Relaxed structures: P63/mmc Co(0001) on F-43m AlSb(100)

15 cells of Co(0001) on 4 of AlSb(100), with [25-70] along [01-1]; the film is strained by +0.0% and −3.8% in the plane and +2.1% along its normal. The learned potential PET-MAD placed the film on the substrate, for up to three pairs of terminations. DFT then relaxed up to 6 Å on each side of the interface, with the rest of the substrate held and the rest of the film rigid, and the same atoms of each slab alone.

The interface (Al32Co90Sb32), relaxed in r2SCAN+rVV10:
154
Lattice="0 8.7189 0 -8.7189 0 0 0 0 50.4" pbc="T T F"
Sb -2.275 0.003 7.371
Sb -6.635 4.363 7.371
Al -2.163 1.557 9.38
Al -6.527 2.814 9.386
Al -6.522 5.917 9.38
Al -2.167 7.173 9.386
Sb -8.706 2.181 10.781
Sb -4.342 2.196 10.775
Sb -4.346 6.54 10.781
Sb -8.702 6.556 10.775
Al -8.699 0.006 12.338
Al -4.381 0.01 12.326
Al -4.339 4.366 12.338
Al -0.022 4.369 12.326
Sb -6.539 0 13.866
Sb -2.18 0 13.866
Sb -6.539 4.359 13.866
Sb -2.18 4.359 13.866
Al -6.539 2.18 15.407
Al -2.18 2.18 15.407
Al -6.539 6.539 15.407
Al -2.18 6.539 15.407
Sb -4.359 2.18 16.948
Sb 0 2.18 16.948
Sb -4.359 6.539 16.948
Sb 0 6.539 16.948
Al -4.359 0 18.49
Al 0 0 18.49
Al -4.359 4.359 18.49
Al 0 4.359 18.49
Sb -6.539 0 20.031
Sb -2.18 0 20.031
Sb -6.539 4.359 20.031
Sb -2.18 4.359 20.031
Al -6.539 2.18 21.572
Al -2.18 2.18 21.572
Al -6.539 6.539 21.572
Al -2.18 6.539 21.572
Sb -4.359 2.18 23.113
Sb 0 2.18 23.113
Sb -4.359 6.539 23.113
Sb 0 6.539 23.113
Al -4.359 0 24.655
Al 0 0 24.655
Al -4.359 4.359 24.655
Al 0 4.359 24.655
Sb -6.539 0 26.196
Sb -2.18 0 26.196
Sb -6.539 4.359 26.196
Sb -2.18 4.359 26.196
Al -6.574 2.148 27.677
Al -2.16 2.209 27.677
Al -2.132 6.494 27.713
Al -6.589 6.581 27.715
Sb -4.368 2.164 29.143
Sb -4.359 6.527 29.16
Sb -0.009 2.153 29.256
Sb -0.001 6.521 29.343
Al -4.963 4.357 30.725
Al -3.769 8.685 30.732
Al -0.942 0.011 30.82
Sb -2.181 4.141 30.842
Al -7.786 4.302 30.798
Sb -6.551 0.182 30.857
Co -2.553 0.373 32.76
Co -4.373 2.148 32.824
Co -6.173 3.913 32.752
Co -6.702 1.622 32.939
Co -2.034 2.664 32.916
Co -8.483 3.28 32.949
Co -3.77 4.463 32.892
Co -5.539 6.221 32.895
Co -3.195 6.786 32.874
Co -4.944 8.537 32.897
Co -0.243 0.973 32.978
Co -1.414 5.066 32.994
Co -7.855 5.643 32.971
Co -0.865 7.34 32.955
Co -7.316 7.914 32.988
Co -3.92 0.819 34.801
Co -5.665 2.572 34.841
Co -5.112 4.87 34.829
Co -2.211 7.791 34.849
Co -6.255 0.236 34.882
Co -1.618 1.376 34.883
Co -7.998 1.973 34.928
Co -3.359 3.143 34.862
Co -1.054 3.708 34.913
Co -7.42 4.281 34.876
Co -2.79 5.467 34.881
Co -0.445 6.045 34.931
Co -6.824 6.62 34.907
Co -4.518 7.203 34.858
Co -8.598 8.365 34.94
Co -2.625 0.377 36.941
Co -6.688 1.547 36.943
Co -4.368 2.114 36.929
Co -6.108 3.868 36.944
Co -3.789 4.444 36.932
Co -5.522 6.188 36.944
Co -4.942 8.517 36.922
Co -0.301 0.964 36.96
Co -2.048 2.697 36.953
Co -8.439 3.295 36.958
Co -1.465 5.028 36.955
Co -7.852 5.608 36.952
Co -3.202 6.77 36.951
Co -0.89 7.357 36.964
Co -7.271 7.936 36.954
Co -6.275 0.213 38.942
Co -3.95 0.795 38.942
Co -1.625 1.376 38.942
Co -8.019 1.957 38.942
Co -5.694 2.538 38.942
Co -3.369 3.12 38.942
Co -1.044 3.701 38.942
Co -7.438 4.282 38.942
Co -5.113 4.864 38.942
Co -2.788 5.445 38.942
Co -0.463 6.026 38.942
Co -6.857 6.607 38.942
Co -4.532 7.189 38.942
Co -2.207 7.77 38.942
Co -8.601 8.351 38.942
Co -2.594 0.407 40.985
Co -0.269 0.988 40.985
Co -6.663 1.57 40.985
Co -4.338 2.151 40.985
Co -2.013 2.732 40.985
Co -8.407 3.313 40.985
Co -6.082 3.895 40.985
Co -3.757 4.476 40.985
Co -1.432 5.057 40.985
Co -7.825 5.638 40.985
Co -5.5 6.22 40.985
Co -3.175 6.801 40.985
Co -0.85 7.382 40.985
Co -7.244 7.963 40.985
Co -4.919 8.545 40.985
Co -6.275 0.213 43.028
Co -3.95 0.795 43.028
Co -1.625 1.376 43.028
Co -8.019 1.957 43.028
Co -5.694 2.538 43.028
Co -3.369 3.12 43.028
Co -1.044 3.701 43.028
Co -7.438 4.282 43.028
Co -5.113 4.864 43.028
Co -2.788 5.445 43.028
Co -0.463 6.026 43.028
Co -6.857 6.607 43.028
Co -4.532 7.189 43.028
Co -2.207 7.77 43.028
Co -8.601 8.351 43.028

The strained slab of P63/mmc Co(0001) alone (Co90), relaxed in r2SCAN+rVV10:
90
Lattice="0 8.7189 0 -8.7189 0 0 0 0 24" pbc="T T F"
Co -2.625 0.378 6.971
Co -0.3 0.959 6.971
Co -6.694 1.54 6.971
Co -4.369 2.121 6.971
Co -2.044 2.703 6.971
Co -8.438 3.284 6.971
Co -6.113 3.865 6.971
Co -3.788 4.446 6.971
Co -1.463 5.028 6.971
Co -7.857 5.609 6.971
Co -5.532 6.19 6.971
Co -3.207 6.771 6.971
Co -0.882 7.353 6.971
Co -7.276 7.934 6.971
Co -4.95 8.515 6.971
Co -6.266 0.224 8.933
Co -3.942 0.805 8.933
Co -1.616 1.387 8.933
Co -8.01 1.968 8.933
Co -5.685 2.549 8.933
Co -3.36 3.131 8.933
Co -1.035 3.712 8.933
Co -7.429 4.293 8.933
Co -5.104 4.874 8.933
Co -2.779 5.455 8.933
Co -0.454 6.037 8.933
Co -6.848 6.618 8.933
Co -4.523 7.199 8.933
Co -2.198 7.78 8.933
Co -8.591 8.362 8.933
Co -2.639 0.364 11.009
Co -0.314 0.945 11.009
Co -6.708 1.526 11.009
Co -4.383 2.108 11.009
Co -2.058 2.689 11.009
Co -8.452 3.27 11.009
Co -6.127 3.852 11.009
Co -3.802 4.433 11.009
Co -1.477 5.014 11.009
Co -7.87 5.595 11.009
Co -5.545 6.177 11.009
Co -3.22 6.758 11.009
Co -0.895 7.339 11.009
Co -7.289 7.92 11.009
Co -4.964 8.502 11.009
Co -6.291 0.2 13.021
Co -3.966 0.781 13.021
Co -1.641 1.362 13.021
Co -8.035 1.944 13.021
Co -5.71 2.525 13.021
Co -3.385 3.106 13.021
Co -1.06 3.687 13.021
Co -7.453 4.269 13.021
Co -5.128 4.85 13.021
Co -2.803 5.431 13.021
Co -0.478 6.012 13.021
Co -6.872 6.593 13.021
Co -4.547 7.175 13.021
Co -2.222 7.756 13.021
Co -8.616 8.337 13.021
Co -2.61 0.393 15.065
Co -0.285 0.975 15.065
Co -6.678 1.556 15.065
Co -4.353 2.137 15.065
Co -2.028 2.719 15.065
Co -8.422 3.3 15.065
Co -6.097 3.881 15.065
Co -3.772 4.462 15.065
Co -1.447 5.043 15.065
Co -7.841 5.625 15.065
Co -5.516 6.206 15.065
Co -3.191 6.787 15.065
Co -0.866 7.369 15.065
Co -7.26 7.95 15.065
Co -4.935 8.531 15.065
Co -6.291 0.2 17.108
Co -3.966 0.781 17.108
Co -1.641 1.362 17.108
Co -8.035 1.944 17.108
Co -5.71 2.525 17.108
Co -3.385 3.106 17.108
Co -1.06 3.687 17.108
Co -7.453 4.269 17.108
Co -5.128 4.85 17.108
Co -2.803 5.431 17.108
Co -0.478 6.012 17.108
Co -6.872 6.593 17.108
Co -4.547 7.175 17.108
Co -2.222 7.756 17.108
Co -8.616 8.337 17.108

The interface (Al32Co90Sb32), relaxed in r2SCAN+rVV10:
154
Lattice="0 8.7189 0 -8.7189 0 0 0 0 48" pbc="T T F"
Sb -6.259 0.012 6.962
Sb -2.444 0.012 6.956
Sb -6.804 4.372 6.956
Sb -1.899 4.371 6.962
Al -8.712 0.039 7.694
Al -4.352 4.399 7.694
Al -6.523 2.194 8.542
Al -2.176 2.189 8.542
Al -6.535 6.549 8.542
Al -2.163 6.553 8.542
Sb -8.709 2.143 10.134
Sb -4.35 2.217 10.14
Sb -4.349 6.503 10.134
Sb -8.709 6.577 10.14
Al -4.359 0 11.672
Al 0 0 11.672
Al -4.359 4.359 11.672
Al 0 4.359 11.672
Sb -6.539 0 13.213
Sb -2.18 0 13.213
Sb -6.539 4.359 13.213
Sb -2.18 4.359 13.213
Al -6.539 2.18 14.755
Al -2.18 2.18 14.755
Al -6.539 6.539 14.755
Al -2.18 6.539 14.755
Sb -4.359 2.18 16.296
Sb 0 2.18 16.296
Sb -4.359 6.539 16.296
Sb 0 6.539 16.296
Al -4.359 0 17.837
Al 0 0 17.837
Al -4.359 4.359 17.837
Al 0 4.359 17.837
Sb -6.539 0 19.378
Sb -2.18 0 19.378
Sb -6.539 4.359 19.378
Sb -2.18 4.359 19.378
Al -6.539 2.18 20.92
Al -2.18 2.18 20.92
Al -6.539 6.539 20.92
Al -2.18 6.539 20.92
Sb -4.359 2.18 22.461
Sb 0 2.18 22.461
Sb -4.359 6.539 22.461
Sb 0 6.539 22.461
Al -4.359 0 24.002
Al 0 0 24.002
Al -4.359 4.359 24.002
Al 0 4.359 24.002
Sb -6.524 0.035 25.502
Sb -6.558 4.366 25.495
Sb -2.164 8.622 25.512
Sb -2.188 4.277 25.573
Al -6.526 6.577 27.002
Al -2.327 2.058 27.095
Al -6.599 2.183 27.068
Al -2.137 6.457 27.122
Sb -0.113 1.813 28.594
Sb -8.616 6.593 28.647
Sb -4.389 6.781 28.581
Sb -4.637 3.209 28.666
Al -3.68 0.651 28.919
Al -7.426 4.122 28.959
Co -0.217 0.651 30.881
Co -6.615 1.26 30.91
Co -4.32 1.859 30.922
Co -1.972 2.401 30.887
Co -8.39 2.988 30.92
Co -6.041 3.602 30.932
Co -3.684 4.168 30.925
Co -1.382 4.746 30.942
Co -5.457 5.899 30.89
Co -3.12 6.488 30.926
Co -7.21 7.662 30.908
Co -4.875 8.229 30.855
Co -2.517 0.084 30.973
Co -7.811 5.371 30.956
Co -0.834 7.09 30.984
Co -6.2 8.658 32.847
Co -3.887 0.521 32.878
Co -1.541 1.109 32.878
Co -7.94 1.675 32.87
Co -5.626 2.269 32.896
Co -3.295 2.838 32.874
Co -0.98 3.428 32.875
Co -7.372 4.007 32.879
Co -5.04 4.593 32.878
Co -2.716 5.167 32.876
Co -0.396 5.747 32.913
Co -6.771 6.337 32.88
Co -4.459 6.918 32.858
Co -2.138 7.493 32.935
Co -8.526 8.077 32.894
Co -6.631 1.25 34.948
Co -8.374 2.995 34.94
Co -5.466 5.904 34.947
Co -4.887 8.228 34.945
Co -2.565 0.095 34.957
Co -0.238 0.674 34.954
Co -4.305 1.836 34.95
Co -1.982 2.416 34.95
Co -6.052 3.58 34.956
Co -3.723 4.158 34.951
Co -1.402 4.739 34.959
Co -7.79 5.324 34.953
Co -3.148 6.483 34.955
Co -0.815 7.066 34.964
Co -7.209 7.649 34.951
Co -3.891 0.508 36.944
Co -1.566 1.09 36.944
Co -7.96 1.671 36.944
Co -5.635 2.252 36.944
Co -3.31 2.833 36.944
Co -0.985 3.415 36.944
Co -7.379 3.996 36.944
Co -5.053 4.577 36.944
Co -2.728 5.158 36.944
Co -0.404 5.74 36.944
Co -6.797 6.321 36.944
Co -4.472 6.902 36.944
Co -2.147 7.483 36.944
Co -8.541 8.065 36.944
Co -6.216 8.646 36.944
Co -2.535 0.121 38.987
Co -0.21 0.702 38.987
Co -6.604 1.283 38.987
Co -4.279 1.865 38.987
Co -1.953 2.446 38.987
Co -8.347 3.027 38.987
Co -6.022 3.608 38.987
Co -3.697 4.19 38.987
Co -1.372 4.771 38.987
Co -7.766 5.352 38.987
Co -5.441 5.933 38.987
Co -3.116 6.515 38.987
Co -0.791 7.096 38.987
Co -7.185 7.677 38.987
Co -4.86 8.258 38.987
Co -3.891 0.508 41.03
Co -1.566 1.09 41.03
Co -7.96 1.671 41.03
Co -5.635 2.252 41.03
Co -3.31 2.833 41.03
Co -0.985 3.415 41.03
Co -7.379 3.996 41.03
Co -5.053 4.577 41.03
Co -2.728 5.158 41.03
Co -0.404 5.74 41.03
Co -6.797 6.321 41.03
Co -4.472 6.902 41.03
Co -2.147 7.483 41.03
Co -8.541 8.065 41.03
Co -6.216 8.646 41.03
